Relaxed structures from a DFT study of an O vacancy holding one H in amorphous In-Zn oxide (In:Zn = 2:1)

They can include metastable forms and reference structures, such as a clean host or a free molecule. Learned potentials proposed many of the starting structures, and made any amorphous part.

A periodic cell (HIn48O95Zn24, charge +1), relaxed in r2SCAN:
168
Lattice="13.0018 0 0 0 13.0018 0 0 0 13.0018" pbc="T T T"
O 6.757 5.184 0.117
O 6.812 12.922 0.054
O 3.816 3.799 0.213
O 4.598 7.226 0.325
In 8.84 4.772 0.363
Zn 12.289 3.955 0.676
Zn 2.06 3.39 0.907
O 7.725 2.876 0.986
In 5.679 3.383 1.063
O 2.153 5.828 1.188
Zn 0.352 6.645 1.239
O 9.793 12.246 1.199
Zn 6.066 6.427 1.412
In 2.948 8.139 1.376
O 10.596 3.127 1.629
In 10.871 1.061 1.711
O 12.133 10.575 1.7
O 0.1 0.706 1.761
O 11.988 5.549 1.815
O 4.665 9.396 1.793
H 0.301 3.329 1.903
Zn 10.087 10.394 1.858
In 7.78 12.332 1.87
Zn 4.621 11.318 1.97
O 5.445 1.793 2.426
O 8.997 5.196 2.45
O 1.058 8.066 2.485
O 5.216 4.892 2.63
O 10.416 8.576 2.551
O 3.239 12.486 2.558
O 7.002 7.48 2.683
O 8.742 1.013 2.775
O 2.522 3.126 2.82
In 8.621 3.078 2.884
In 3.136 5.18 2.941
Zn 12.661 12.193 2.894
O 6.239 11.598 2.974
Zn 0.685 2.077 3.15
In 12.356 9.083 3.148
O 3.634 7.261 3.202
In 9.058 7.17 3.281
In 3.61 1.4 3.41
In 11.172 4.575 3.357
O 9.047 11.13 3.538
In 5.353 8.475 3.584
O 11.426 0.566 3.819
O 0.391 10.846 4.03
Zn 6.316 1.799 4.258
In 2.37 11.677 4.27
O 1.676 0.785 4.431
O 12.76 3.377 4.414
O 3.088 9.702 4.386
In 9.48 12.944 4.432
O 10.011 3.183 4.493
O 7.383 3.517 4.547
In 1.968 7.888 4.464
In 6.011 4.991 4.555
O 10.378 5.974 4.767
O 2.366 5.717 4.869
O 8.772 8.293 5.004
O 12.848 8.303 5.059
In 6.455 11.512 5.052
O 7.387 0.457 5.189
O 4.609 1.827 5.166
O 5.64 6.933 5.2
Zn 9.415 10.058 5.199
O 5.781 9.484 5.392
O 4.426 11.953 5.635
In 11.495 2.15 5.664
In 0.954 4.481 5.712
Zn 11.403 7.145 5.935
O 11.036 10.946 5.924
In 9.228 4.425 6.043
In 0.02 10.287 6.074
In 7.188 8.005 6.239
O 9.916 0.872 6.252
O 5.051 4.565 6.346
O 8.019 10.911 6.325
In 3.842 10.025 6.353
O 1.724 11.554 6.391
In 1.51 0.725 6.545
O 2.753 8.051 6.514
Zn 4.54 0.647 6.649
O 1.714 2.871 6.642
In 4.004 6.348 6.558
O 12.984 5.994 6.776
O 7.964 5.945 6.882
O 11.052 3.803 6.982
In 7.958 1.079 7.137
O 12.486 0.875 7.205
In 10.867 12.359 7.436
O 8.083 3.193 7.555
O 10.586 7.692 7.574
O 0.226 9.22 7.821
O 6.066 0.413 7.905
In 1.171 7.368 7.874
O 3.046 0.974 7.993
In 6.394 4.79 7.97
O 2.647 5.493 8.041
O 7.709 8.592 8.185
Zn 8.014 10.781 8.21
In 2.85 3.318 8.3
O 4.635 10.159 8.277
O 8.954 12.566 8.346
In 12.055 4.984 8.434
O 5.238 6.872 8.357
In 8.985 6.879 8.714
O 4.978 3.438 8.845
Zn 12.515 1.86 9.024
O 11.438 11.14 9.02
Zn 5.467 11.788 8.992
In 11.53 8.88 9.053
O 0.404 3.59 9.172
O 10.282 5.279 9.483
O 2.365 8.026 9.493
In 6.076 8.701 9.5
In 5.781 1.719 9.584
In 8.988 3.605 9.585
O 7.597 5.308 9.644
O 12.688 6.791 9.6
Zn 3.24 9.754 9.619
O 10.66 2.088 9.691
In 3.648 6.368 9.737
Zn 9.437 0.595 9.861
O 6.946 10.787 9.853
O 7.779 1.863 10.015
In 2.621 0.559 10.069
In 0.166 11.429 10.097
O 0.481 0.544 10.163
O 2.294 11.324 10.165
O 4.736 0.048 10.328
O 2.768 2.704 10.317
O 9.996 8.028 10.297
O 12.849 9.411 10.7
O 4.518 8.961 10.869
Zn 1.001 4.002 11.002
O 4.799 5.332 11.049
In 1.062 7.651 11.139
O 2.064 5.761 11.223
O 7.006 7.836 11.249
Zn 4.238 3.474 11.283
Zn 6.642 5.913 11.296
In 11.132 6.324 11.305
O 8.888 12.84 11.49
Zn 11.038 2.658 11.592
Zn 7.492 11.48 11.642
O 9.178 3.376 11.777
O 11.939 4.429 11.806
O 5.655 2.171 11.931
In 8.865 8.569 12.052
In 7.846 1.685 12.214
O 2.661 0.286 12.299
In 2.454 11.084 12.325
O 0.339 11.604 12.287
Zn 10.405 12.069 12.378
In 4.801 0.261 12.496
O 11.349 0.938 12.53
In 0.496 0.734 12.632
O 0.855 2.806 12.566
Zn 3.512 5.715 12.647
O 9.499 6.599 12.604
O 12.549 7.469 12.622
O 10.348 10.069 12.558
In 5.534 9.113 12.706
O 1.879 9.095 12.783
In 12.415 9.659 12.806
O 7.459 9.989 12.901
O 4.462 11.203 12.909

A periodic cell (HIn48O95Zn24, charge +1), relaxed in HSE06:
168
Lattice="13.0018 0 0 0 13.0018 0 0 0 13.0018" pbc="T T T"
O 6.748 5.176 0.098
O 6.794 12.93 0.053
O 3.82 3.811 0.225
In 8.815 4.796 0.344
O 4.622 7.257 0.313
Zn 12.301 3.964 0.713
Zn 2.104 3.239 0.894
O 7.705 2.885 0.987
In 5.667 3.383 1.088
O 2.196 5.949 1.182
Zn 0.355 6.687 1.243
O 9.766 12.268 1.22
Zn 6.069 6.423 1.39
In 2.96 8.139 1.388
O 0.107 0.688 1.737
In 10.889 1.068 1.706
O 10.607 3.121 1.66
O 12.118 10.559 1.678
O 4.668 9.397 1.821
H 0.313 3.291 1.923
O 12.067 5.539 1.882
Zn 10.077 10.411 1.892
In 7.76 12.405 1.873
Zn 4.609 11.32 2.014
O 5.422 1.805 2.436
O 9.029 5.21 2.418
O 1.071 8.098 2.498
O 5.191 4.905 2.628
O 10.431 8.586 2.578
O 3.243 12.482 2.644
O 7.031 7.452 2.669
O 8.72 1.049 2.785
O 2.54 3.122 2.805
In 8.644 3.109 2.866
In 3.11 5.19 2.906
Zn 12.65 12.181 2.866
O 6.256 11.628 2.973
In 12.372 9.095 3.145
Zn 0.666 2.064 3.174
O 3.646 7.275 3.227
In 9.085 7.168 3.276
In 3.607 1.404 3.443
In 11.19 4.572 3.378
In 5.396 8.424 3.558
O 9.054 11.155 3.554
O 11.418 0.567 3.778
O 0.365 10.853 4.027
Zn 6.324 1.802 4.258
In 2.33 11.691 4.325
In 9.486 12.972 4.407
O 1.675 0.818 4.455
O 10.001 3.206 4.506
O 12.75 3.378 4.464
O 7.371 3.536 4.495
In 5.987 4.981 4.541
In 1.97 7.879 4.471
O 3.01 9.72 4.456
O 2.34 5.704 4.825
O 10.385 5.974 4.761
O 8.779 8.291 4.989
In 6.462 11.509 5.04
O 12.855 8.306 5.052
O 7.393 0.449 5.191
O 4.622 1.802 5.18
O 5.672 6.914 5.21
Zn 9.407 10.07 5.197
O 5.801 9.461 5.333
In 11.467 2.192 5.706
In 0.973 4.485 5.724
O 4.448 11.91 5.67
Zn 11.42 7.142 5.937
In 9.231 4.447 6.045
O 11.038 10.931 5.951
In 0.012 10.281 6.073
O 9.923 0.864 6.229
In 7.217 7.994 6.224
O 5.062 4.566 6.342
In 3.916 9.964 6.325
O 7.989 10.885 6.323
O 1.627 11.627 6.396
O 2.777 8.007 6.516
In 1.476 0.76 6.56
In 4.037 6.344 6.578
Zn 4.543 0.614 6.658
O 1.71 2.89 6.679
O 0.004 5.983 6.796
O 7.977 5.934 6.887
O 11.025 3.836 7.003
In 7.965 1.074 7.12
O 12.458 0.917 7.216
In 10.885 12.366 7.423
O 8.092 3.176 7.544
O 10.597 7.661 7.589
O 0.232 9.186 7.799
O 6.086 0.407 7.911
In 1.191 7.359 7.876
O 3.036 0.966 7.985
In 6.417 4.764 7.952
O 2.668 5.465 8.033
O 7.7 8.559 8.169
Zn 8.027 10.792 8.202
In 2.914 3.299 8.28
O 4.639 10.133 8.256
O 8.981 12.583 8.328
In 12.044 5.005 8.445
O 5.227 6.855 8.375
In 8.987 6.877 8.726
O 5.011 3.411 8.818
In 11.551 8.862 9.044
O 11.477 11.132 8.984
Zn 5.465 11.77 8.981
Zn 12.498 1.87 9.051
O 0.345 3.607 9.21
O 10.279 5.283 9.505
O 2.375 8.006 9.502
In 6.086 8.693 9.494
In 5.782 1.7 9.579
In 8.99 3.606 9.588
O 7.601 5.283 9.62
O 12.692 6.796 9.615
Zn 3.247 9.743 9.603
O 10.636 2.098 9.713
In 3.63 6.333 9.726
O 6.958 10.787 9.829
Zn 9.402 0.609 9.863
O 7.763 1.885 10.03
In 2.612 0.558 10.059
In 0.174 11.422 10.088
O 0.482 0.53 10.157
O 2.29 11.313 10.161
O 4.726 0.039 10.31
O 2.789 2.693 10.281
O 10.012 8.03 10.288
O 12.851 9.412 10.694
O 4.559 9.029 10.863
Zn 0.973 4.023 11.015
O 4.777 5.32 11.041
In 1.069 7.663 11.149
O 2.057 5.773 11.225
O 7.038 7.802 11.18
Zn 4.224 3.462 11.299
Zn 6.623 5.901 11.265
In 11.139 6.328 11.31
O 8.862 12.862 11.497
Zn 11.016 2.676 11.611
Zn 7.493 11.475 11.633
O 9.157 3.385 11.789
O 11.933 4.441 11.849
O 5.63 2.146 11.922
In 8.853 8.556 12.018
In 7.814 1.704 12.213
O 2.655 0.275 12.28
In 2.442 11.073 12.309
O 0.336 11.592 12.272
Zn 10.364 12.082 12.399
In 4.791 0.237 12.465
O 11.343 0.943 12.54
O 0.87 2.776 12.55
O 10.315 10.077 12.537
In 0.479 0.717 12.616
Zn 3.513 5.731 12.646
O 9.508 6.608 12.595
O 12.545 7.494 12.621
In 5.503 9.146 12.713
O 1.92 9.083 12.769
In 12.366 9.669 12.779
O 7.433 9.954 12.846
O 4.427 11.214 12.946

A periodic cell (HIn48O95Zn24, charge +1), relaxed in r2SCAN:
168
Lattice="13.0018 0 0 0 13.0018 0 0 0 13.0018" pbc="T T T"
O 4.29 11.241 0.035
O 6.837 12.983 0.012
O 4.048 3.874 0.066
O 6.846 5.363 0.136
In 8.892 4.787 0.268
O 4.615 7.462 0.342
Zn 2.553 2.878 0.66
Zn 12.562 3.882 0.735
O 7.784 2.942 0.938
O 2.257 6.153 1.037
In 5.812 3.687 1.17
Zn 0.333 6.628 1.258
Zn 6.084 6.648 1.345
O 9.768 12.116 1.286
In 2.9 8.259 1.449
In 10.743 1.053 1.7
O 11.02 3.084 1.669
Zn 10.011 10.197 1.679
O 12.079 10.431 1.663
O 0.034 0.656 1.769
In 7.752 12.428 1.871
O 4.684 9.561 1.995
O 12.866 5.095 2.232
Zn 4.482 11.44 2.19
O 9.37 5.165 2.255
O 5.066 5.206 2.509
O 0.968 8.068 2.528
O 2.549 3.181 2.585
O 7.076 7.636 2.598
O 8.767 1.145 2.72
O 10.279 8.565 2.676
Zn 12.55 12.015 2.724
O 3.029 12.561 2.697
In 2.959 5.272 2.785
In 8.408 3.251 3.038
O 5.986 12.416 3.024
O 6.284 2.96 3.215
O 3.537 7.361 3.247
In 12.247 9.019 3.206
In 11.2 4.5 3.316
In 8.95 6.984 3.404
Zn 0.044 1.593 3.497
In 3.142 1.481 3.551
In 5.374 8.346 3.617
O 8.502 11.252 3.634
O 11.355 0.399 3.723
Zn 6.023 1.249 4.035
O 0.29 10.819 4.032
In 9.38 0.002 4.423
In 5.858 4.753 4.433
O 7.868 5.009 4.385
In 2.224 11.677 4.43
O 12.633 3.215 4.541
In 1.904 7.9 4.513
O 2.954 9.747 4.518
O 1.449 0.771 4.604
O 9.888 3.184 4.552
O 10.547 5.984 4.715
O 2.358 5.658 4.808
In 6.521 11.5 4.993
O 4.453 1.702 5.076
O 8.737 8.226 5.075
O 12.818 8.293 5.107
O 7.352 0.54 5.229
O 5.595 6.842 5.172
Zn 9.276 10.026 5.195
O 5.835 9.474 5.347
In 0.934 4.441 5.622
O 4.437 11.899 5.666
O 10.939 10.902 5.869
In 11.283 2.33 5.954
In 9.173 4.702 6.008
Zn 11.434 7.133 5.987
In 12.931 10.278 6.089
O 9.869 0.851 6.255
O 5.072 4.446 6.324
In 7.134 7.865 6.287
O 8.051 11.07 6.333
In 3.951 9.943 6.361
In 4.012 6.256 6.487
O 2.798 7.988 6.516
O 1.523 11.647 6.497
Zn 4.439 0.589 6.665
In 1.382 0.76 6.727
O 1.699 2.891 6.662
O 0.032 5.936 6.773
In 7.912 1.065 7.185
O 10.816 3.951 7.164
O 7.978 6.052 7.154
O 12.36 0.965 7.307
O 7.997 3.196 7.444
In 10.82 12.321 7.389
O 10.639 7.505 7.676
O 0.257 9.161 7.783
O 5.976 0.433 7.918
In 1.234 7.332 7.876
In 6.39 4.749 7.956
O 3.002 1.015 8.081
O 2.693 5.54 8.068
O 7.753 8.752 8.1
O 5.293 6.925 8.242
Zn 8.014 10.801 8.2
O 4.634 10.216 8.312
In 2.698 3.387 8.393
O 8.975 12.56 8.378
In 12.008 5.111 8.469
O 4.873 3.502 8.946
In 8.9 6.963 8.927
O 11.508 11.103 8.925
In 11.602 8.838 9.026
Zn 12.533 1.921 9.111
Zn 5.403 11.873 9.105
O 0.391 3.67 9.189
In 6.138 8.793 9.441
In 9.043 3.569 9.457
O 2.385 8.115 9.504
In 5.819 1.765 9.555
O 10.262 5.316 9.619
O 12.767 6.801 9.625
O 10.689 2.106 9.722
O 7.538 5.036 9.682
In 3.738 6.541 9.676
Zn 3.282 9.82 9.691
Zn 9.521 0.568 9.877
O 7.862 1.787 9.899
O 6.917 10.874 9.851
In 0.169 11.45 10.067
O 0.48 0.582 10.201
In 2.641 0.633 10.183
O 2.296 11.372 10.23
O 10.161 8.088 10.344
O 2.702 2.805 10.442
O 4.748 0.197 10.516
O 7.441 7.63 10.666
O 12.908 9.407 10.696
O 4.634 8.968 10.863
Zn 4.297 3.767 11.017
Zn 1.019 4.075 11.068
O 4.857 5.612 11.071
O 2.138 5.792 11.171
Zn 6.754 5.887 11.243
In 1.118 7.65 11.163
In 11.19 6.33 11.319
O 8.945 12.813 11.505
O 6.001 2.66 11.614
Zn 11.074 2.746 11.608
Zn 7.458 11.543 11.617
O 9.229 3.385 11.73
O 12.062 4.453 11.871
In 8.86 8.542 11.975
In 7.958 1.706 12.161
H 5.387 2.231 12.244
O 0.13 11.622 12.263
O 2.454 0.303 12.377
In 2.288 11.153 12.382
Zn 10.416 12.033 12.434
In 0.361 0.752 12.641
O 11.252 0.981 12.551
Zn 3.584 5.854 12.627
O 9.565 6.638 12.605
O 10.296 10.019 12.594
O 12.57 7.431 12.662
O 7.379 9.906 12.731
O 0.908 2.822 12.764
O 1.842 9.156 12.821
In 5.368 9.365 12.81
In 12.388 9.606 12.761
In 4.644 0.315 12.866

A periodic cell (HIn48O95Zn24, charge +1), relaxed in HSE06:
168
Lattice="13.0018 0 0 0 13.0018 0 0 0 13.0018" pbc="T T T"
O 6.841 12.979 0.029
O 4.059 3.902 0.074
O 6.838 5.364 0.12
O 4.274 11.258 0.066
In 8.867 4.8 0.262
O 4.62 7.487 0.337
Zn 2.59 2.847 0.658
Zn 12.571 3.868 0.744
O 7.757 2.953 0.939
O 2.274 6.164 1.062
In 5.803 3.692 1.184
Zn 0.35 6.642 1.26
Zn 6.083 6.651 1.326
O 9.759 12.104 1.298
In 2.912 8.258 1.457
O 12.091 10.398 1.641
In 10.746 1.04 1.691
O 11.06 3.052 1.713
Zn 10.029 10.173 1.657
O 0.034 0.638 1.77
In 7.751 12.453 1.879
O 4.684 9.558 2.009
O 9.371 5.15 2.242
O 12.831 5.114 2.216
Zn 4.475 11.436 2.231
O 5.072 5.21 2.521
O 0.989 8.076 2.536
O 2.59 3.181 2.584
O 7.087 7.612 2.595
O 8.774 1.162 2.701
O 10.301 8.559 2.688
Zn 12.536 11.993 2.701
In 2.976 5.272 2.79
O 3.019 12.546 2.759
In 8.418 3.263 3.03
O 5.993 12.425 3.028
O 6.311 2.989 3.232
In 12.266 9.011 3.199
In 11.201 4.498 3.317
O 3.552 7.375 3.261
In 8.966 6.985 3.404
Zn -0.001 1.578 3.514
In 3.113 1.477 3.561
In 5.402 8.332 3.604
O 8.492 11.29 3.648
O 11.336 0.375 3.695
Zn 6.021 1.273 4.044
O 0.259 10.811 4.032
In 9.371 0.033 4.408
In 5.892 4.788 4.429
O 7.891 5.04 4.384
In 1.918 7.894 4.519
In 2.171 11.679 4.456
O 1.427 0.79 4.615
O 9.877 3.197 4.554
O 12.62 3.222 4.567
O 2.902 9.764 4.578
O 10.553 5.985 4.707
O 2.336 5.65 4.783
In 6.527 11.517 4.99
O 4.434 1.684 5.063
O 8.733 8.237 5.058
O 12.833 8.285 5.095
O 7.359 0.558 5.227
O 5.61 6.857 5.185
Zn 9.266 10.046 5.198
O 5.849 9.478 5.306
In 0.938 4.44 5.629
O 4.469 11.886 5.691
O 10.941 10.889 5.899
In 11.259 2.358 5.974
In 9.181 4.723 6.002
Zn 11.455 7.122 5.991
In 12.919 10.26 6.09
O 9.879 0.85 6.235
O 5.109 4.466 6.308
In 7.155 7.866 6.277
In 3.997 9.928 6.34
O 8.032 11.076 6.335
In 4.043 6.257 6.506
O 2.815 7.955 6.512
O 1.447 11.684 6.489
Zn 4.442 0.585 6.668
In 1.355 0.782 6.732
O 1.695 2.905 6.679
O 0.042 5.921 6.791
In 7.919 1.069 7.171
O 10.817 3.987 7.152
O 7.986 6.051 7.159
O 12.341 0.992 7.306
In 10.832 12.329 7.381
O 8.015 3.185 7.458
O 10.638 7.525 7.671
O 0.259 9.125 7.762
O 5.993 0.446 7.916
In 1.249 7.319 7.868
In 6.408 4.726 7.952
O 2.979 1.009 8.071
O 2.705 5.516 8.059
O 7.733 8.746 8.088
Zn 8.01 10.815 8.196
O 5.281 6.911 8.258
O 4.635 10.201 8.294
In 2.719 3.369 8.391
O 8.996 12.585 8.36
In 12.011 5.103 8.484
O 4.885 3.482 8.928
In 8.915 6.974 8.913
O 11.545 11.102 8.898
In 11.62 8.83 9.021
Zn 12.519 1.917 9.126
Zn 5.395 11.871 9.103
O 0.371 3.668 9.206
In 6.143 8.797 9.443
In 9.032 3.572 9.483
O 2.389 8.088 9.504
In 5.813 1.75 9.559
O 10.259 5.319 9.618
O 12.765 6.794 9.625
O 10.671 2.12 9.733
O 7.53 5.016 9.674
In 3.723 6.511 9.661
Zn 3.283 9.801 9.668
O 6.922 10.881 9.838
Zn 9.488 0.584 9.88
O 7.843 1.801 9.93
In 0.176 11.453 10.065
O 0.488 0.571 10.184
In 2.642 0.627 10.184
O 2.291 11.351 10.218
O 10.175 8.086 10.335
O 2.712 2.802 10.425
O 4.73 0.196 10.493
O 7.461 7.62 10.628
O 12.918 9.403 10.684
O 4.658 9.019 10.863
Zn 4.304 3.766 11.021
Zn 1.018 4.067 11.075
O 4.843 5.618 11.057
O 2.131 5.799 11.179
Zn 6.74 5.891 11.218
In 1.114 7.646 11.154
In 11.191 6.323 11.32
O 8.936 12.827 11.513
O 5.975 2.644 11.612
Zn 11.057 2.744 11.621
Zn 7.448 11.546 11.624
O 9.213 3.38 11.757
O 12.054 4.45 11.885
In 8.86 8.532 11.946
In 7.923 1.709 12.171
H 5.361 2.232 12.243
O 0.13 11.607 12.247
O 2.427 0.27 12.352
In 2.296 11.139 12.356
Zn 10.393 12.032 12.444
O 11.266 0.976 12.562
Zn 3.582 5.866 12.627
O 9.56 6.634 12.585
O 10.291 10.005 12.584
In 0.367 0.737 12.654
O 12.575 7.438 12.65
In 12.383 9.604 12.734
O 7.368 9.873 12.692
O 0.925 2.806 12.774
O 1.867 9.152 12.817
In 5.351 9.394 12.813
In 4.609 0.347 12.962

A periodic cell (HIn48O95Zn24, charge +1), relaxed in r2SCAN:
168
Lattice="13.0018 0 0 0 13.0018 0 0 0 13.0018" pbc="T T T"
O 6.812 5.314 0.12
O 6.815 12.995 0.055
O 3.927 3.793 0.216
In 8.866 4.814 0.246
O 4.611 7.401 0.273
Zn 2.709 2.341 0.619
Zn 12.654 3.84 0.757
O 7.751 2.951 0.92
O 2.27 6.157 1.08
In 5.772 3.65 1.153
Zn 0.347 6.619 1.277
Zn 6.056 6.619 1.324
O 9.739 12.057 1.26
In 2.952 8.278 1.387
Zn 10.048 10.152 1.595
O 0.027 0.627 1.724
In 10.742 1.003 1.651
O 11.1 3.027 1.664
O 12.09 10.422 1.652
O 4.799 9.519 1.864
In 7.739 12.345 1.863
Zn 4.531 11.4 2.056
O 9.4 5.131 2.22
O 12.924 5.065 2.264
O 5.059 5.205 2.505
O 0.985 8.09 2.51
O 2.896 12.236 2.514
O 8.768 1.129 2.64
O 7.102 7.588 2.558
O 10.296 8.536 2.615
Zn 12.601 11.994 2.701
In 2.988 5.398 2.858
In 3.05 1.336 3.026
In 8.397 3.228 3.008
O 5.961 12.403 2.982
O 6.287 2.971 3.212
O 3.582 7.445 3.209
In 12.248 9.005 3.205
In 11.207 4.46 3.29
In 8.973 6.971 3.387
Zn 12.991 1.568 3.479
In 5.431 8.38 3.569
O 11.345 0.359 3.676
O 8.476 11.291 3.7
O 2.539 3.534 3.811
Zn 5.917 1.244 3.982
O 0.267 10.786 4.038
O 7.895 5.029 4.333
In 9.371 0.075 4.388
O 1.469 0.736 4.442
In 5.889 4.807 4.417
In 2.217 11.661 4.385
O 9.864 3.148 4.539
O 12.602 3.193 4.529
H 3.232 3.261 4.458
In 1.929 8.002 4.506
O 3.031 9.776 4.488
O 10.566 5.967 4.681
O 4.215 1.577 4.804
O 2.357 5.925 4.909
O 8.76 8.255 5.042
In 6.553 11.529 4.987
O 12.836 8.309 5.118
O 7.327 0.6 5.18
O 5.609 6.882 5.174
Zn 9.296 10.058 5.219
O 5.886 9.49 5.302
In 1.048 4.429 5.43
O 4.518 11.898 5.699
O 10.938 10.914 5.923
In 11.295 2.352 5.978
In 9.176 4.688 5.965
Zn 11.514 7.068 5.958
In 12.929 10.296 6.106
O 9.869 0.866 6.245
O 5.06 4.471 6.288
In 7.163 7.918 6.265
In 4.004 9.951 6.333
O 8.028 11.024 6.389
O 1.518 11.692 6.449
Zn 4.418 0.66 6.527
In 4.007 6.31 6.486
In 1.392 0.821 6.573
O 2.839 8.085 6.566
O 1.608 2.94 6.682
O 0.078 5.891 6.743
In 7.904 1.116 7.139
O 7.975 6.054 7.068
O 10.803 3.972 7.16
O 12.378 0.967 7.301
In 10.81 12.349 7.418
O 7.994 3.246 7.471
O 10.68 7.556 7.608
O 5.968 0.507 7.824
In 1.248 7.343 7.835
O 0.27 9.186 7.813
O 2.992 1.061 7.979
In 6.379 4.81 7.966
O 2.692 5.535 8.056
O 7.735 8.664 8.183
Zn 8.03 10.795 8.243
O 5.283 6.871 8.313
O 4.664 10.169 8.291
In 2.698 3.394 8.377
In 12.098 5.058 8.443
O 8.944 12.617 8.38
In 9.007 6.911 8.776
O 4.903 3.534 8.92
Zn 5.468 11.848 8.899
In 11.594 8.842 9.038
O 11.497 11.127 8.966
Zn 12.524 1.899 9.111
O 0.419 3.629 9.242
In 5.775 1.776 9.52
In 9.034 3.632 9.472
O 2.401 8.059 9.505
In 6.094 8.768 9.482
O 10.34 5.301 9.584
O 12.741 6.805 9.63
Zn 3.25 9.806 9.638
O 10.675 2.134 9.719
O 7.614 5.275 9.668
In 3.708 6.418 9.717
Zn 9.458 0.643 9.877
O 7.798 1.898 9.932
O 6.926 10.872 9.853
In 2.619 0.611 10.054
In 0.185 11.432 10.088
O 0.475 0.577 10.242
O 2.304 11.383 10.214
O 4.714 0.078 10.262
O 10.043 8.075 10.275
O 2.739 2.756 10.407
O 12.9 9.403 10.701
O 4.563 9.053 10.867
Zn 1.056 4.011 11.119
O 4.829 5.437 11.102
In 1.124 7.636 11.147
Zn 4.33 3.561 11.208
O 2.114 5.759 11.196
O 7.06 7.878 11.188
Zn 6.685 5.966 11.26
In 11.214 6.301 11.311
O 8.883 12.888 11.504
Zn 11.045 2.735 11.627
Zn 7.492 11.534 11.611
O 9.202 3.409 11.721
O 5.684 2.184 11.789
O 12.078 4.41 11.908
In 8.881 8.579 11.994
In 7.826 1.762 12.152
O 2.678 0.444 12.337
O 0.327 11.633 12.294
In 4.846 0.284 12.396
In 2.436 11.188 12.392
Zn 10.346 12.031 12.387
O 11.256 0.925 12.508
O 10.393 10.035 12.507
In 0.381 0.745 12.605
O 9.579 6.648 12.568
Zn 3.543 5.755 12.656
O 12.596 7.42 12.662
In 5.546 9.245 12.714
O 1.004 2.775 12.806
O 1.862 9.189 12.8
In 12.503 9.624 12.784
O 7.502 10.053 12.887
O 4.442 11.279 12.938
